Relaxed crystal structures

NiH (Fm-3m), relaxed in r2SCAN+rVV10:
{"group": "Fm-3m", "cell": {"a": 3.669}, "sites": [["Ni", "4a", 0, 0, 0], ["H", "4b", 0.5, 0.5, 0.5]]}

NiIn2 (Fm-3m), relaxed in r2SCAN+rVV10:
{"group": "Fm-3m", "cell": {"a": 6.135}, "sites": [["Ni", "4a", 0, 0, 0], ["In", "8c", 0.25, 0.25, 0.25]]}

NiSn2 (Fm-3m), relaxed in r2SCAN+rVV10:
{"group": "Fm-3m", "cell": {"a": 6.195}, "sites": [["Ni", "4a", 0, 0, 0], ["Sn", "8c", 0.25, 0.25, 0.25]]}

Ni9S8 (Fm-3m), relaxed in r2SCAN+rVV10:
{"group": "Fm-3m", "cell": {"a": 9.96}, "sites": [["Ni", "4b", 0.5, 0.5, 0.5], ["Ni", "32f", 0.1268, 0.1268, 0.1268], ["S", "8c", 0.25, 0.25, 0.25], ["S", "24e", 0.2582, 0, 0]]}

Ca2NiPd (Fm-3m), relaxed in r2SCAN+rVV10:
{"group": "Fm-3m", "cell": {"a": 6.874}, "sites": [["Ni", "4a", 0, 0, 0], ["Pd", "4b", 0.5, 0.5, 0.5], ["Ca", "8c", 0.25, 0.25, 0.25]]}

NiGe2 (Fm-3m), relaxed in r2SCAN+rVV10:
{"group": "Fm-3m", "cell": {"a": 5.663}, "sites": [["Ni", "4a", 0, 0, 0], ["Ge", "8c", 0.25, 0.25, 0.25]]}

LiNiIn2 (Fm-3m), relaxed in r2SCAN+rVV10:
{"group": "Fm-3m", "cell": {"a": 6.327}, "sites": [["Ni", "4a", 0, 0, 0], ["Li", "4b", 0.5, 0.5, 0.5], ["In", "8c", 0.25, 0.25, 0.25]]}

LiNiSn2 (Fm-3m), relaxed in r2SCAN+rVV10:
{"group": "Fm-3m", "cell": {"a": 6.493}, "sites": [["Ni", "4a", 0, 0, 0], ["Li", "4b", 0.5, 0.5, 0.5], ["Sn", "8c", 0.25, 0.25, 0.25]]}

NiPdIn2 (Fm-3m), relaxed in r2SCAN+rVV10:
{"group": "Fm-3m", "cell": {"a": 6.37}, "sites": [["Ni", "4a", 0, 0, 0], ["Pd", "4b", 0.5, 0.5, 0.5], ["In", "8c", 0.25, 0.25, 0.25]]}

LiNi2Sn (Fm-3m), relaxed in r2SCAN+rVV10:
{"group": "Fm-3m", "cell": {"a": 5.92}, "sites": [["Sn", "4a", 0, 0, 0], ["Li", "4b", 0.5, 0.5, 0.5], ["Ni", "8c", 0.25, 0.25, 0.25]]}
